Relaxed structures: R-3m KLaS2(10-14) on P63/mmc WSe2(0001)

3 cells of KLaS2(10-14) on 12 of WSe2(0001), with [3-2-1-1] along [11-20]; the film is strained by +4.5% and −3.8% in the plane and +0.1% along its normal. The learned potential PET-MAD placed the film on the substrate, for up to three pairs of terminations. DFT then relaxed up to 6 Å on each side of the interface, with the rest of the substrate held and the rest of the film rigid, and the same atoms of each slab alone.

The interface (18 K, 18 La, 36 S, 96 Se and 48 W atoms), relaxed in r2SCAN+rVV10:
216
Lattice="-9.8979 0 0 3.2993 -11.4292 0 0 0 56" pbc="T T F"
Se -4.942 -10.484 7.076
Se -1.643 -10.484 7.076
Se 1.656 -10.484 7.076
Se -6.592 -7.626 7.076
Se -3.293 -7.626 7.076
Se 0.006 -7.626 7.076
Se -8.242 -4.769 7.076
Se -4.942 -4.769 7.076
Se -1.643 -4.769 7.076
Se -6.592 -1.912 7.076
Se -3.293 -1.912 7.076
Se 0.006 -1.912 7.076
W -6.595 -9.531 8.74
W -3.296 -9.531 8.74
W 0.004 -9.531 8.74
W -4.945 -6.674 8.74
W -1.646 -6.674 8.74
W 1.653 -6.674 8.74
W -6.595 -3.817 8.74
W -3.296 -3.817 8.74
W 0.004 -3.817 8.74
W -8.245 -0.959 8.74
W -4.945 -0.959 8.74
W -1.646 -0.959 8.74
Se -4.945 -10.484 10.4
Se -1.646 -10.484 10.4
Se 1.653 -10.484 10.4
Se -6.595 -7.627 10.4
Se -3.296 -7.627 10.4
Se 0.004 -7.627 10.4
Se -8.245 -4.769 10.4
Se -4.945 -4.769 10.4
Se -1.646 -4.769 10.4
Se -6.595 -1.912 10.4
Se -3.296 -1.912 10.4
Se 0.004 -1.912 10.4
Se -6.599 -9.524 13.716
Se -3.299 -9.524 13.716
Se 0 -9.524 13.716
Se -4.949 -6.667 13.716
Se -1.65 -6.667 13.716
Se 1.65 -6.667 13.716
Se -6.599 -3.81 13.716
Se -3.299 -3.81 13.716
Se 0 -3.81 13.716
Se -8.248 -0.952 13.716
Se -4.949 -0.952 13.716
Se -1.65 -0.952 13.716
W -4.949 -10.477 15.383
W -1.65 -10.477 15.383
W 1.65 -10.477 15.383
W -6.599 -7.619 15.383
W -3.299 -7.619 15.383
W 0 -7.619 15.383
W -8.248 -4.762 15.383
W -4.949 -4.762 15.383
W -1.65 -4.762 15.383
W -6.599 -1.905 15.383
W -3.299 -1.905 15.383
W 0 -1.905 15.383
Se -6.599 -9.524 17.049
Se -3.299 -9.524 17.049
Se 0 -9.524 17.049
Se -4.949 -6.667 17.049
Se -1.65 -6.667 17.049
Se 1.65 -6.667 17.049
Se -6.599 -3.81 17.049
Se -3.299 -3.81 17.049
Se 0 -3.81 17.049
Se -8.248 -0.952 17.049
Se -4.949 -0.952 17.049
Se -1.65 -0.952 17.049
Se -4.949 -10.477 20.258
Se -1.65 -10.477 20.258
Se 1.65 -10.477 20.258
Se -6.599 -7.619 20.258
Se -3.299 -7.619 20.258
Se 0 -7.619 20.258
Se -8.248 -4.762 20.258
Se -4.949 -4.762 20.258
Se -1.65 -4.762 20.258
Se -6.599 -1.905 20.258
Se -3.299 -1.905 20.258
Se 0 -1.905 20.258
W -6.599 -9.524 21.924
W -3.299 -9.524 21.924
W 0 -9.524 21.924
W -4.949 -6.667 21.924
W -1.65 -6.667 21.924
W 1.65 -6.667 21.924
W -6.599 -3.81 21.924
W -3.299 -3.81 21.924
W 0 -3.81 21.924
W -8.248 -0.952 21.924
W -4.949 -0.952 21.924
W -1.65 -0.952 21.924
Se -4.949 -10.477 23.591
Se -1.65 -10.477 23.591
Se 1.65 -10.477 23.591
Se -6.599 -7.619 23.591
Se -3.299 -7.619 23.591
Se 0 -7.619 23.591
Se -8.248 -4.762 23.591
Se -4.949 -4.762 23.591
Se -1.65 -4.762 23.591
Se -6.599 -1.905 23.591
Se -3.299 -1.905 23.591
Se 0 -1.905 23.591
Se -6.61 -9.512 26.87
Se -3.298 -9.516 26.867
Se -0.008 -9.517 26.886
Se -4.957 -6.654 26.873
Se -1.653 -6.663 26.866
Se 1.647 -6.662 26.87
Se -6.597 -3.799 26.877
Se -3.305 -3.799 26.864
Se 0 -3.805 26.858
Se -8.242 -0.944 26.861
Se -4.955 -0.939 26.892
Se -1.658 -0.941 26.86
W -4.955 -10.466 28.524
W 1.648 -10.476 28.542
W -6.604 -7.61 28.544
W -3.307 -7.612 28.531
W -0.003 -7.603 28.541
W -8.252 -4.757 28.531
W -4.945 -4.75 28.543
W -1.653 -4.754 28.525
W -6.611 -1.898 28.549
W -3.292 -1.901 28.539
W -0.001 -1.893 28.517
W -1.662 -10.459 28.555
Se -6.602 -9.518 30.203
Se -3.321 -9.509 30.205
Se 0 -9.509 30.212
Se -4.954 -6.655 30.209
Se -1.66 -6.654 30.2
Se 1.649 -6.654 30.209
Se -6.606 -3.81 30.209
Se -3.289 -3.805 30.203
Se -0.004 -3.796 30.19
Se -1.638 -0.954 30.198
Se -8.265 -0.936 30.197
Se -4.952 -0.946 30.21
K -5.588 -10.632 33.444
S -6.719 -7.741 33.448
K -3.407 -6.834 33.448
S -4.538 -3.937 33.454
K -1.216 -3.017 33.457
S -2.332 -0.116 33.464
La 0.505 -8.781 33.62
La -7.205 -4.969 33.594
S -2.307 -9.761 33.694
S -0.125 -5.944 33.68
S -7.817 -2.135 33.687
La -4.995 -1.164 33.65
S 0.314 -8.704 36.432
S -7.389 -4.898 36.412
La -0.29 -5.883 36.547
S -5.19 -1.09 36.455
La -2.488 -9.693 36.557
K -6.31 -7.798 36.587
K -4.123 -3.998 36.595
La -7.993 -2.077 36.551
K -1.909 -0.176 36.6
S -5.259 -10.697 36.734
S -3.06 -6.888 36.735
S -0.865 -3.077 36.734
S -2.561 -9.668 39.465
S -0.361 -5.858 39.465
S -8.06 -2.049 39.465
La -5.357 -10.677 39.632
K 0.693 -8.773 39.631
La -3.158 -6.867 39.632
K -7.005 -4.963 39.631
La -0.958 -3.058 39.632
K -4.806 -1.154 39.631
S -5.956 -7.878 39.797
S -3.756 -4.068 39.797
S -1.557 -0.259 39.797
S -5.484 -10.671 42.53
S -3.284 -6.861 42.53
S -1.085 -3.051 42.53
K -2.23 -9.776 42.696
La -6.08 -7.87 42.696
K -0.03 -5.966 42.696
La -3.881 -4.06 42.696
K -7.728 -2.156 42.696
La -1.681 -0.251 42.696
S 1.019 -8.881 42.862
S -6.679 -5.071 42.862
S -4.48 -1.261 42.862
S -6.178 -7.858 45.594
S -3.978 -4.048 45.594
S -1.779 -0.238 45.594
K -5.136 -10.747 45.747
K -2.937 -6.937 45.747
K -0.737 -3.127 45.747
La 0.943 -8.865 45.764
La -6.756 -5.055 45.764
La -4.556 -1.246 45.764
S -1.88 -9.841 45.867
S 0.32 -6.032 45.867
S -7.379 -2.222 45.867
S 0.778 -8.804 48.617
S -6.921 -4.995 48.617
S -4.721 -1.185 48.617
La -2.061 -9.774 48.652
La 0.139 -5.964 48.652
La -7.56 -2.154 48.652
S -4.708 -10.827 48.911
K -5.816 -7.926 48.851
S -2.509 -7.017 48.911
K -3.616 -4.117 48.851
S -0.309 -3.207 48.911
K -1.417 -0.307 48.851

The strained slab of R-3m KLaS2(10-14) alone (18 K, 18 La and 36 S atoms), relaxed in r2SCAN+rVV10:
72
Lattice="-9.8979 0 0 3.2993 -11.4292 0 0 0 28.8" pbc="T T F"
S -6.728 -7.742 6.646
S -4.528 -3.934 6.648
S -2.329 -0.123 6.647
K -5.62 -10.648 6.676
K -3.415 -6.837 6.672
K -1.224 -3.029 6.677
S -2.308 -9.764 6.918
La 0.516 -8.789 6.895
S -0.109 -5.955 6.918
La -7.182 -4.979 6.896
S -7.807 -2.145 6.918
La -4.984 -1.169 6.896
S 0.32 -8.716 9.68
S -7.379 -4.907 9.681
S -5.179 -1.097 9.68
La -2.495 -9.698 9.787
K -6.307 -7.812 9.819
La -0.296 -5.889 9.787
K -4.109 -4.002 9.82
La -7.995 -2.079 9.787
K -1.908 -0.192 9.818
S -5.259 -10.705 9.959
S -3.06 -6.896 9.96
S -0.86 -3.086 9.96
S -2.566 -9.679 12.698
S -0.366 -5.869 12.698
S -8.064 -2.059 12.698
La -5.361 -10.688 12.864
K 0.689 -8.784 12.864
La -3.162 -6.878 12.864
K -7.01 -4.974 12.864
La -0.962 -3.068 12.864
K -4.81 -1.164 12.864
S -5.96 -7.889 13.03
S -3.761 -4.079 13.03
S -1.561 -0.269 13.03
S -5.488 -10.681 15.763
S -3.289 -6.872 15.763
S -1.089 -3.062 15.763
K -2.234 -9.786 15.929
La -6.085 -7.881 15.929
K -0.035 -5.977 15.929
La -3.885 -4.071 15.929
K -7.733 -2.167 15.929
La -1.686 -0.261 15.929
S 1.015 -8.891 16.095
S -6.684 -5.082 16.095
S -4.484 -1.272 16.095
S -6.183 -7.868 18.827
S -3.983 -4.059 18.827
S -1.783 -0.249 18.827
K -5.141 -10.758 18.98
La 0.938 -8.876 18.997
K -2.941 -6.948 18.98
La -6.76 -5.066 18.997
K -0.742 -3.138 18.98
La -4.561 -1.256 18.997
S -1.884 -9.852 19.1
S 0.315 -6.042 19.1
S -7.383 -2.233 19.1
S 0.773 -8.815 21.849
S -6.925 -5.005 21.849
S -4.725 -1.195 21.849
La -2.065 -9.784 21.885
La 0.134 -5.974 21.885
La -7.564 -2.165 21.885
S -4.713 -10.837 22.144
K -5.821 -7.937 22.084
S -2.513 -7.027 22.144
K -3.621 -4.127 22.084
S -0.314 -3.218 22.144
K -1.421 -0.318 22.084
